Relaxed crystal structures

Cu3SF (R32), relaxed in r2SCAN+rVV10:
{"group": "R32", "cell": {"a": 5.545, "c": 8.015}, "sites": [["Cu", "9d", 0.6293, 0, 0], ["S", "3b", 0, 0, 0.5], ["F", "3a", 0, 0, 0]]}

Cu3SF (P-1), relaxed in r2SCAN+rVV10:
{"group": "P-1", "cell": {"a": 8.004, "b": 4.984, "c": 4.327, "alpha": 112.84, "beta": 105.2, "gamma": 99.25}, "sites": [["Cu", "1a", 0, 0, 0], ["Cu", "1c", 0, 0.5, 0], ["Cu", "2i", 0.3365, 0.058, 0.2327], ["Cu", "2i", 0.2709, 0.3567, -0.1334], ["S", "2i", 0.2132, 0.4239, 0.3719], ["F", "2i", 0.4911, 0.8033, 1.165]]}

Cu3SF (P21/m), relaxed in r2SCAN+rVV10:
{"group": "P2_1/m", "cell": {"a": 7.971, "b": 5.165, "c": 4.033, "beta": 114.2}, "sites": [["Cu", "2a", 0, 0, 0], ["Cu", "4f", 0.3421, 0.0027, 0.1914], ["S", "2e", 0.1969, 0.25, 0.4197], ["F", "2e", 0.4221, 0.75, 0.9401]]}

Cu3SF (P213), relaxed in r2SCAN+rVV10:
{"group": "P2_13", "cell": {"a": 6.538}, "sites": [["Cu", "12b", 0.188, 0.6236, 0.4487], ["S", "4a", 0.1394, 0.1394, 0.1394], ["F", "4a", 0.4176, 0.4176, 0.4176]]}

Cu3SF (P-1), relaxed in r2SCAN+rVV10:
{"group": "P-1", "cell": {"a": 3.872, "b": 3.871, "c": 71.65, "alpha": 92.79, "beta": 87.74, "gamma": 90.12}, "sites": [["Cu", "1d", 0.5, 0, 0], ["Cu", "1c", 0, 0.5, 0], ["Cu", "2i", 0.9893, 0.0195, 0.021], ["Cu", "2i", 0.4782, 0.5188, 0.0217], ["Cu", "2i", 0.4853, 0.0375, 0.0437], ["Cu", "2i", 0.9524, 0.5421, 0.0438], ["Cu", "2i", 0.402, 0.5551, 0.0674], ["Cu", "2i", 0.6279, 0.0579, 0.0898], ["Cu", "2i", 0.8936, 0.4582, 0.1151], ["Cu", "2i", 0.5204, 0.9561, 0.1262], ["Cu", "2i", 0.8161, 0.6458, 0.153], ["Cu", "2i", 0.3083, 0.0207, 0.1665], ["Cu", "2i", 0.973, 0.7148, 0.1931], ["Cu", "2i", 0.3291, 0.2278, 0.2055], ["Cu", "2i", -0.0088, 0.5808, 0.2321], ["Cu", "2i", 0.4846, 0.2312, 0.2454], ["Cu", "2i", 0.7808, 0.5872, 0.2723], ["Cu", "2i", 0.3973, 1.0944, 0.2842], ["Cu", "2i", 0.6784, 0.7854, 0.3113], ["Cu", "2i", 0.1753, 0.163, 0.3247], ["Cu", "2i", 0.8297, 0.7936, 0.352], ["Cu", "2i", 0.5012, 0.301, 0.3839], ["Cu", "2i", 0.1025, -0.2981, 0.4185], ["Cu", "2i", 0.483, 0.0771, 0.4528], ["Cu", "2i", 0.7643, 0.6436, 0.4854], ["S", "2i", 0.9765, 0.0619, 0.0639], ["S", "2i", 0.4063, 0.5715, 0.1003], ["S", "2i", 1.012, 0.1296, 0.1401], ["S", "2i", 0.4806, 0.536, 0.1794], ["S", "2i", 0.8212, 0.0724, 0.2189], ["S", "2i", 0.2935, 0.7387, 0.2582], ["S", "2i", 0.8857, 0.2701, 0.2979], ["S", "2i", 0.3432, 0.6802, 0.3369], ["F", "2i", 0.8707, 0.2768, 0.3657], ["F", "2i", 0.4891, -0.2024, 0.38], ["F", "2i", 0.1177, 0.3119, 0.4012], ["F", "2i", 0.6049, -0.2828, 0.4175], ["F", "2i", 0.0922, 0.0679, 0.4373], ["F", "2i", 0.4927, 0.5768, 0.4546], ["F", "2i", 0.7886, 0.0887, 0.4735], ["F", "2i", 0.2578, 0.6401, 0.4908]]}

CuF2 (P4122), relaxed in r2SCAN+rVV10:
{"group": "P4_122", "cell": {"a": 3.681, "c": 10.569}, "sites": [["Cu", "4a", 0, 0.3746, 0], ["F", "4a", 0, 0.8737, 0], ["F", "4c", 0.6235, 0.6235, 0.375]]}

Cu3SF (P1), relaxed in r2SCAN+rVV10:
{"group": "P1", "cell": {"a": 3.956, "b": 3.948, "c": 68.883, "alpha": 95.54, "beta": 87.59, "gamma": 89.62}, "sites": [["Cu", "1a", 0.5, 0, 0], ["Cu", "1a", -0.0004, 0.4998, 0], ["Cu", "1a", 0.9913, 0.0355, 0.021], ["Cu", "1a", 0.4744, 0.5365, 0.0218], ["Cu", "1a", 0.4913, 0.0734, 0.0438], ["Cu", "1a", 0.946, 0.5748, 0.0438], ["Cu", "1a", 0.3998, 0.6119, 0.0672], ["Cu", "1a", 0.6159, 0.1327, 0.09], ["Cu", "1a", 0.8997, 0.5472, 0.1155], ["Cu", "1a", 0.5481, 1.0614, 0.1278], ["Cu", "1a", 0.8564, 0.7717, 0.1545], ["Cu", "1a", 0.3457, 0.141, 0.168], ["Cu", "1a", 0.9987, 0.8521, 0.1943], ["Cu", "1a", 0.3346, 0.373, 0.2076], ["Cu", "1a", 0.9881, 0.7513, 0.234], ["Cu", "1a", 0.481, 0.4307, 0.2476], ["Cu", "1a", 0.7862, 0.8158, 0.274], ["Cu", "1a", 0.4265, 0.3426, 0.2865], ["Cu", "1a", 0.7114, 1.0411, 0.3127], ["Cu", "1a", 0.1823, 0.4071, 0.3289], ["Cu", "1a", 0.8929, 0.8859, 0.3532], ["Cu", "1a", 0.2966, 0.3422, 0.3643], ["Cu", "1a", 0.7857, 0.889, 0.3996], ["Cu", "1a", 0.4569, 0.4406, 0.4333], ["Cu", "1a", 0.1246, 1.0003, 0.4671], ["Cu", "1a", -0.2103, 0.5566, 0.5009], ["Cu", "1a", 0.4549, 0.1151, 0.5347], ["Cu", "1a", 0.1225, 0.6728, 0.5684], ["Cu", "1a", -0.2043, 0.2269, 0.6022], ["Cu", "1a", 0.5466, 0.6987, 0.6414], ["Cu", "1a", 0.0761, 0.1418, 0.6467], ["Cu", "1a", 0.7633, 0.7691, 0.6747], ["Cu", "1a", 0.2427, 0.1479, 0.6887], ["Cu", "1a", 0.534, 0.8531, 0.7154], ["Cu", "1a", 0.1712, 0.3884, 0.7283], ["Cu", "1a", 0.5486, 0.7818, 0.7582], ["Cu", "1a", -0.1225, 0.2973, 0.7714], ["Cu", "1a", 0.0304, 0.1623, 0.8061], ["Cu", "1a", 0.6654, 0.8583, 0.8321], ["Cu", "1a", 0.1639, 0.2341, 0.8451], ["Cu", "1a", 0.4587, -0.0597, 0.8721], ["Cu", "1a", 0.1007, 0.4489, 0.884], ["Cu", "1a", 0.3782, 0.8684, 0.9096], ["Cu", "1a", 0.5962, 0.3881, 0.9328], ["Cu", "1a", 0.0512, 0.425, 0.9561], ["Cu", "1a", 0.5108, 0.9265, 0.9562], ["Cu", "1a", 0.5241, 0.4635, 0.9782], ["Cu", "1a", 0.009, 0.9642, 0.979], ["S", "1a", 0.9874, 0.11, 0.0641], ["S", "1a", 0.4144, 0.6567, 0.1013], ["S", "1a", 0.0364, 0.2427, 0.1413], ["S", "1a", 0.5056, 0.6663, 0.181], ["S", "1a", 0.8294, 0.2345, 0.2208], ["S", "1a", 0.2985, 0.9481, 0.2605], ["S", "1a", 0.9133, 0.5113, 0.3006], ["S", "1a", 0.4052, 0.9314, 0.3401], ["S", "1a", 0.5535, 0.2299, 0.6609], ["S", "1a", 0.049, 0.6734, 0.7013], ["S", "1a", 0.6559, 0.2486, 0.7406], ["S", "1a", 0.088, 0.806, 0.7789], ["S", "1a", 0.519, 0.3311, 0.8189], ["S", "1a", 0.9702, 0.7632, 0.8589], ["S", "1a", 0.5854, 0.3457, 0.899], ["S", "1a", 0.0184, 0.8911, 0.9362], ["F", "1a", 0.1602, 0.7176, 0.3828], ["F", "1a", 0.7086, 0.1905, 0.3805], ["F", "1a", 0.8386, 0.564, 0.4176], ["F", "1a", 0.4, 0.0624, 0.415], ["F", "1a", 0.5082, 0.8165, 0.4518], ["F", "1a", 0.0741, 0.3142, 0.4485], ["F", "1a", 0.1725, 0.6868, 0.4856], ["F", "1a", 0.7399, 0.1833, 0.4821], ["F", "1a", 0.4224, 0.408, 0.6182], ["F", "1a", -0.1049, 0.9274, 0.6213], ["F", "1a", -0.2596, 0.5505, 0.584], ["F", "1a", 0.1767, 1.0543, 0.5865], ["F", "1a", 0.0704, 0.2984, 0.5498], ["F", "1a", 0.5046, 0.7992, 0.553], ["F", "1a", 0.4061, 0.4265, 0.516], ["F", "1a", -0.1613, 0.9313, 0.5194]]}

Cu3SF (Amm2), relaxed in r2SCAN+rVV10:
{"group": "Amm2", "cell": {"a": 6.105, "b": 3.943, "c": 6.776}, "sites": [["Cu", "2a", 0, 0, 0], ["Cu", "4c", 0.2718, 0, 0.4697], ["S", "2a", 0, 0, 0.6662], ["F", "2b", 0.5, 0, 0.287]]}

Cu3SF (P21), relaxed in r2SCAN+rVV10:
{"group": "P2_1", "cell": {"a": 3.843, "b": 4.225, "c": 8.422, "beta": 99.08}, "sites": [["Cu", "2a", 0.3444, 0.22, 0.0494], ["Cu", "2a", 0.4196, 0.9891, 0.325], ["Cu", "2a", 0.8167, 0.5093, 0.2599], ["S", "2a", 0.8697, -0.0056, 0.1702], ["F", "2a", 0.7235, 0.335, 0.4736]]}

Cu3SF (P31c), relaxed in r2SCAN+rVV10:
{"group": "P31c", "cell": {"a": 5.399, "c": 5.509}, "sites": [["Cu", "6c", 0.4002, 0.0512, 0], ["S", "2b", "1/3", "2/3", 0.1984], ["F", "2a", 0, 0, -0.0186]]}

Cu3SF (P-62c), relaxed in r2SCAN+rVV10:
{"group": "P-62c", "cell": {"a": 5.353, "c": 5.676}, "sites": [["Cu", "6g", 0.3813, 0, 0], ["S", "2c", "1/3", "2/3", 0.25], ["F", "2a", 0, 0, 0]]}

Cu3SF (Pnma), relaxed in r2SCAN+rVV10:
{"group": "Pnma", "cell": {"a": 7.921, "b": 6.734, "c": 4.842}, "sites": [["Cu", "4c", 0.0886, 0.25, 0.278], ["Cu", "8d", 0.2378, 0.0616, 0.6698], ["S", "4c", 0.3342, 0.25, 0.0191], ["F", "4a", 0, 0, 0]]}

Cu3SF (P212121), relaxed in r2SCAN+rVV10:
{"group": "P2_12_12_1", "cell": {"a": 6.815, "b": 8.593, "c": 4.536}, "sites": [["Cu", "4a", 0.397, 0.3118, 0.5033], ["Cu", "4a", 0.326, 0.1646, 0.9944], ["Cu", "4a", 0.3384, 0.463, 0.9874], ["S", "4a", 0.1154, 0.3174, 0.238], ["F", "4a", 1.1143, 0.0357, 0.7526]]}

Cu3SF (I-4), relaxed in r2SCAN+rVV10:
{"group": "I-4", "cell": {"a": 10.385, "c": 5.069}, "sites": [["Cu", "8g", 0.0932, 0.1469, 0.4125], ["Cu", "8g", 0.1565, 0.1153, 0.9065], ["Cu", "8g", 0.4121, 0.0882, 0.4183], ["S", "8g", 0.2306, 0.0058, 0.2436], ["F", "8g", 0.3465, 0.1617, 0.7616]]}

Cu3SF (P1), relaxed in r2SCAN+rVV10:
{"group": "P1", "cell": {"a": 3.919, "b": 4.008, "c": 68.781, "alpha": 97.67, "beta": 88.66, "gamma": 89.97}, "sites": [["Cu", "1a", 0.5, 0, 0], ["Cu", "1a", -0.0009, 0.5143, 0.0001], ["Cu", "1a", 0.9945, 0.066, 0.021], ["Cu", "1a", 0.4868, 0.5453, 0.0218], ["Cu", "1a", 0.4912, 0.0853, 0.0438], ["Cu", "1a", 0.9736, 0.6357, 0.0439], ["Cu", "1a", 0.4524, 0.6279, 0.0669], ["Cu", "1a", 0.627, 0.1735, 0.0901], ["Cu", "1a", 0.9225, 0.6051, 0.1158], ["Cu", "1a", 0.5782, 0.125, 0.1279], ["Cu", "1a", 0.9038, 0.86, 0.1545], ["Cu", "1a", 0.3988, 0.2371, 0.1683], ["Cu", "1a", 1.052, 0.9711, 0.1947], ["Cu", "1a", 0.3901, 0.5011, 0.2077], ["Cu", "1a", 1.0423, 0.8878, 0.2341], ["Cu", "1a", 0.5371, 0.576, 0.2479], ["Cu", "1a", 0.8634, 0.9622, 0.2742], ["Cu", "1a", 0.5147, 0.4919, 0.2873], ["Cu", "1a", 0.8411, 0.2264, 0.3136], ["Cu", "1a", 0.3349, 0.6015, 0.3274], ["Cu", "1a", 0.9868, 0.336, 0.3538], ["Cu", "1a", 0.3247, 0.8663, 0.3669], ["Cu", "1a", 0.9765, 0.2524, 0.3932], ["Cu", "1a", 0.4714, 0.9405, 0.407], ["Cu", "1a", 0.7978, 0.3266, 0.4333], ["Cu", "1a", 0.4491, 0.8564, 0.4464], ["Cu", "1a", 0.7754, 0.5908, 0.4728], ["Cu", "1a", 0.269, 0.966, 0.4866], ["Cu", "1a", 0.9213, 0.6998, 0.5129], ["Cu", "1a", 0.2595, 0.23, 0.526], ["Cu", "1a", 0.9134, 0.617, 0.5523], ["Cu", "1a", 0.4106, 0.305, 0.5663], ["Cu", "1a", 0.7325, 0.6977, 0.5929], ["Cu", "1a", 0.3762, 1.2262, 0.6051], ["Cu", "1a", 0.6758, 0.9492, 0.6318], ["Cu", "1a", 0.1819, 0.3271, 0.6466], ["Cu", "1a", 0.8261, 0.9402, 0.6763], ["Cu", "1a", 0.6506, 0.4611, 0.7137], ["Cu", "1a", 0.3279, 0.0338, 0.7473], ["Cu", "1a", 0.9965, 0.61, 0.7811], ["Cu", "1a", 0.6625, 0.1895, 0.8149], ["Cu", "1a", 0.3287, 0.7642, 0.8486], ["Cu", "1a", 0.9988, 0.3449, 0.8824], ["Cu", "1a", 0.6709, 0.9101, 0.9158], ["Cu", "1a", 0.0274, 0.4083, 0.9563], ["Cu", "1a", 0.5082, 0.9048, 0.9581], ["Cu", "1a", 0.5114, 0.4515, 0.9788], ["Cu", "1a", 0.0054, 0.9655, 0.979], ["S", "1a", 0.9818, 0.2069, 0.0639], ["S", "1a", 0.4349, 0.7127, 0.1014], ["S", "1a", 0.0707, 0.3247, 0.1416], ["S", "1a", 0.5529, 0.7704, 0.1811], ["S", "1a", 0.8894, 0.3625, 0.2211], ["S", "1a", 0.3737, 1.1014, 0.2607], ["S", "1a", 1.0044, 0.6925, 0.3007], ["S", "1a", 0.4876, 1.1348, 0.3403], ["S", "1a", 0.8239, 0.727, 0.3803], ["S", "1a", 0.3081, 0.4659, 0.4198], ["S", "1a", 0.9388, 1.0569, 0.4598], ["S", "1a", 0.4221, 0.4993, 0.4994], ["S", "1a", 0.7586, 1.0919, 0.5394], ["S", "1a", 0.2419, 0.8289, 0.5789], ["S", "1a", 0.8662, 0.4154, 0.6192], ["S", "1a", 0.336, 0.8604, 0.6579], ["F", "1a", 0.006, 0.2739, 0.6965], ["F", "1a", 0.5591, 0.7635, 0.6962], ["F", "1a", 0.7101, 0.1561, 0.7321], ["F", "1a", 0.2725, 0.6413, 0.7295], ["F", "1a", 0.3797, 0.4143, 0.7663], ["F", "1a", 0.9477, 0.9103, 0.7627], ["F", "1a", 0.0458, 0.3174, 0.8001], ["F", "1a", 0.6154, 0.807, 0.7963], ["F", "1a", 0.2813, 0.0618, 0.8301], ["F", "1a", 0.712, 0.5694, 0.8338], ["F", "1a", 0.9479, 0.9609, 0.864], ["F", "1a", 0.3808, 0.4677, 0.8674], ["F", "1a", 0.6182, 0.2275, 0.8982], ["F", "1a", 0.0581, 0.733, 0.9007], ["F", "1a", 0.3084, 0.0928, 0.9338], ["F", "1a", 0.7647, 0.6176, 0.9351]]}

Cu3SF (Pbcm), relaxed in r2SCAN+rVV10:
{"group": "Pbcm", "cell": {"a": 5.66, "b": 9.701, "c": 9.604}, "sites": [["Cu", "4d", 0.0365, 0.0539, 0.25], ["Cu", "4d", 0.2338, 0.7888, 0.25], ["Cu", "8e", 0.1151, 0.1603, 0.6111], ["Cu", "8e", 0.3566, 0.5773, 0.1136], ["S", "4c", 0.8046, 0.25, 0], ["S", "4d", 0.4089, 0.3966, 0.25], ["F", "8e", 0.2704, 0.0984, 0.0887]]}

Cu3SF (P31c), relaxed in HSE06+D3:
{"group": "P31c", "cell": {"a": 5.402, "c": 5.562}, "sites": [["Cu", "6c", 0.3923, 0.036, 0], ["S", "2b", "1/3", "2/3", 0.2153], ["F", "2a", 0, 0, 0.9851]]}

Cu3SF (Pbcm), relaxed in HSE06+D3:
{"group": "Pbcm", "cell": {"a": 5.61, "b": 9.968, "c": 9.467}, "sites": [["Cu", "4d", 0.0129, 0.0543, 0.25], ["Cu", "4d", 0.2608, 0.7898, 0.25], ["Cu", "8e", 0.1008, 0.1615, 0.6073], ["Cu", "8e", 0.3766, 0.5789, 0.1083], ["S", "4c", 0.7859, 0.25, 0], ["S", "4d", 0.3847, 0.4035, 0.25], ["F", "8e", 0.2518, 0.0938, 0.0913]]}
